Relaxed structures: Cmcm ScGe(111) on R3m MoS2(0001)

3 cells of ScGe(111) on 10 of MoS2(0001), with [1-10] along [10-10]; the film is strained by +4.1% and −2.3% in the plane and +0.1% along its normal. The learned potential PET-MAD placed the film on the substrate, for up to three pairs of terminations. DFT then relaxed up to 6 Å on each side of the interface, with the rest of the substrate held and the rest of the film rigid, and the same atoms of each slab alone.

The interface (30 Ge, 40 Mo, 80 S and 30 Sc atoms), relaxed in r2SCAN+rVV10:
180
Lattice="0 5.5037 0 -15.8878 0 0 0 0 50.4" pbc="T T F"
S -14.301 0.926 7.421
S -11.123 0.926 7.421
S -7.946 0.926 7.421
S -4.768 0.926 7.421
S -1.591 0.926 7.421
S -12.712 3.678 7.421
S -9.535 3.678 7.421
S -6.357 3.678 7.421
S -3.18 3.678 7.421
S -0.002 3.678 7.421
Mo -12.713 0.008 8.976
Mo -9.535 0.008 8.976
Mo -6.358 0.008 8.976
Mo -3.18 0.008 8.976
Mo -0.003 0.008 8.976
Mo -14.302 2.76 8.976
Mo -11.124 2.76 8.976
Mo -7.946 2.76 8.976
Mo -4.769 2.76 8.976
Mo -1.591 2.76 8.976
S -14.301 0.927 10.53
S -11.123 0.927 10.53
S -7.946 0.927 10.53
S -4.768 0.927 10.53
S -1.591 0.927 10.53
S -12.712 3.679 10.53
S -9.535 3.679 10.53
S -6.357 3.679 10.53
S -3.179 3.679 10.53
S -0.002 3.679 10.53
S -12.71 0 13.564
S -9.533 0 13.564
S -6.355 0 13.564
S -3.178 0 13.564
S 0 0 13.564
S -14.299 2.752 13.564
S -11.121 2.752 13.564
S -7.944 2.752 13.564
S -4.766 2.752 13.564
S -1.589 2.752 13.564
Mo -12.71 1.835 15.119
Mo -9.533 1.835 15.119
Mo -6.355 1.835 15.119
Mo -3.178 1.835 15.119
Mo 0 1.835 15.119
Mo -14.299 4.586 15.119
Mo -11.121 4.586 15.119
Mo -7.944 4.586 15.119
Mo -4.766 4.586 15.119
Mo -1.589 4.586 15.119
S -12.71 0 16.674
S -9.533 0 16.674
S -6.355 0 16.674
S -3.178 0 16.674
S 0 0 16.674
S -14.299 2.752 16.674
S -11.121 2.752 16.674
S -7.944 2.752 16.674
S -4.766 2.752 16.674
S -1.589 2.752 16.674
S -12.71 1.835 19.767
S -9.533 1.835 19.767
S -6.355 1.835 19.767
S -3.178 1.835 19.767
S 0 1.835 19.767
S -14.299 4.586 19.767
S -11.121 4.586 19.767
S -7.944 4.586 19.767
S -4.766 4.586 19.767
S -1.589 4.586 19.767
Mo -14.299 0.917 21.321
Mo -11.121 0.917 21.321
Mo -7.944 0.917 21.321
Mo -4.766 0.917 21.321
Mo -1.589 0.917 21.321
Mo -12.71 3.669 21.321
Mo -9.533 3.669 21.321
Mo -6.355 3.669 21.321
Mo -3.178 3.669 21.321
Mo 0 3.669 21.321
S -12.71 1.835 22.877
S -9.533 1.835 22.877
S -6.355 1.835 22.877
S -3.178 1.835 22.877
S 0 1.835 22.877
S -14.299 4.586 22.877
S -11.121 4.586 22.877
S -7.944 4.586 22.877
S -4.766 4.586 22.877
S -1.589 4.586 22.877
S -14.258 0.901 25.896
S -11.072 0.872 25.89
S -1.577 0.911 25.914
S -12.662 3.629 25.898
S -9.483 3.624 25.947
S -15.865 3.668 25.879
S -7.904 0.89 25.984
S -4.747 0.911 25.965
S -6.334 3.649 25.961
S -3.165 3.676 25.962
Mo -14.279 2.746 27.435
Mo -15.854 5.499 27.443
Mo -12.664 5.47 27.442
Mo -3.146 0.019 27.509
Mo -11.092 2.691 27.465
Mo -7.914 2.734 27.529
Mo -4.75 2.743 27.516
Mo -1.531 2.751 27.463
Mo -9.528 5.456 27.489
Mo -6.307 5.473 27.529
S -14.235 0.922 29.041
S -11.112 0.861 28.981
S -1.518 0.923 29.018
S -12.69 3.605 29.036
S -15.841 3.683 28.987
S -7.927 0.865 29.115
S -4.736 0.925 29.112
S -9.541 3.625 29.105
S -6.309 3.653 29.062
S -3.109 3.665 29.081
Sc -13.522 2.047 31.584
Ge -5.596 4.307 31.641
Sc -8.152 0.242 31.728
Ge -10.881 0.715 31.651
Ge -0.339 2.471 31.677
Sc -2.894 3.849 31.744
Ge -2.291 1.032 32.321
Sc -5.088 1.452 32.306
Ge -7.557 2.886 32.33
Sc -10.348 3.39 32.277
Ge -12.871 4.764 32.29
Sc -15.697 5.146 32.367
Ge -13.662 0.942 34.203
Ge -8.371 4.61 34.247
Ge -3.087 2.737 34.252
Sc -10.903 0.463 34.409
Sc -0.319 2.289 34.403
Sc -5.605 4.112 34.39
Sc -13.012 3.526 34.938
Sc -7.714 1.682 34.955
Sc -2.424 5.332 34.971
Ge -4.945 1.191 35.088
Ge -10.242 3.045 35.065
Ge -15.52 4.87 35.088
Ge -0.475 1.122 36.868
Ge -5.771 2.956 36.868
Ge -11.067 4.791 36.868
Sc -13.578 0.63 36.992
Sc -2.987 2.464 36.992
Sc -8.283 4.299 36.992
Sc -5.087 0.013 37.622
Sc -10.383 1.847 37.622
Sc -15.679 3.682 37.622
Ge -7.6 1.354 37.745
Ge -12.896 3.188 37.745
Ge -2.304 5.023 37.745
Ge -3.118 1.299 39.516
Ge -8.414 3.134 39.516
Ge -13.71 4.968 39.516
Sc -0.342 0.8 39.655
Sc -5.638 2.634 39.655
Sc -10.934 4.469 39.655
Sc -7.746 0.196 40.264
Ge -10.267 1.565 40.34
Sc -13.041 2.031 40.264
Ge -15.563 3.4 40.34
Sc -2.45 3.865 40.264
Ge -4.971 5.234 40.34
Sc -2.952 1.002 42.251
Ge -5.79 1.383 42.324
Sc -8.248 2.837 42.251
Ge -11.085 3.217 42.324
Sc -13.544 4.671 42.251
Ge -0.494 5.052 42.324
Sc -10.458 0.417 42.782
Sc -15.754 2.251 42.782
Sc -5.162 4.086 42.782
Ge -13.039 1.808 43.083
Ge -2.447 3.643 43.083
Ge -7.743 5.477 43.083

The strained slab of Cmcm ScGe(111) alone (30 Ge and 30 Sc atoms), relaxed in r2SCAN+rVV10:
60
Lattice="0 5.5037 0 -15.8878 0 0 0 0 25.6" pbc="T T F"
Ge -10.846 0.612 7.01
Ge -0.254 2.447 7.01
Ge -5.55 4.281 7.01
Sc -8.121 0.157 7.314
Sc -13.417 1.992 7.314
Sc -2.825 3.826 7.314
Ge -2.211 1.026 7.716
Ge -7.507 2.861 7.716
Ge -12.803 4.695 7.716
Sc -5.038 1.431 7.859
Sc -10.333 3.266 7.859
Sc -15.629 5.101 7.859
Sc -10.856 0.423 9.827
Ge -13.627 0.896 9.767
Sc -0.264 2.257 9.827
Ge -3.035 2.73 9.767
Sc -5.56 4.092 9.827
Ge -8.331 4.565 9.767
Sc -7.666 1.656 10.44
Sc -12.962 3.49 10.44
Sc -2.37 5.325 10.44
Ge -4.896 1.154 10.589
Ge -10.191 2.989 10.589
Ge -15.487 4.823 10.589
Ge -0.418 1.086 12.36
Ge -5.714 2.921 12.36
Ge -11.01 4.755 12.36
Sc -13.521 0.594 12.484
Sc -2.929 2.428 12.484
Sc -8.225 4.263 12.484
Sc -10.325 1.811 13.114
Sc -15.621 3.646 13.114
Sc -5.029 5.481 13.114
Ge -7.542 1.318 13.237
Ge -12.838 3.152 13.237
Ge -2.246 4.987 13.237
Ge -3.06 1.264 15.008
Ge -8.356 3.098 15.008
Ge -13.652 4.933 15.008
Sc -0.284 0.764 15.147
Sc -5.58 2.599 15.147
Sc -10.876 4.433 15.147
Sc -7.688 0.161 15.756
Ge -10.209 1.529 15.832
Sc -12.984 1.995 15.756
Ge -15.505 3.364 15.832
Sc -2.392 3.83 15.756
Ge -4.913 5.198 15.832
Sc -2.894 0.966 17.743
Sc -8.19 2.801 17.743
Sc -13.486 4.635 17.743
Ge -5.732 1.347 17.816
Ge -11.028 3.182 17.816
Ge -0.436 5.016 17.816
Sc -10.4 0.381 18.274
Sc -15.696 2.216 18.274
Sc -5.104 4.05 18.274
Ge -12.981 1.772 18.575
Ge -2.389 3.607 18.575
Ge -7.685 5.441 18.575
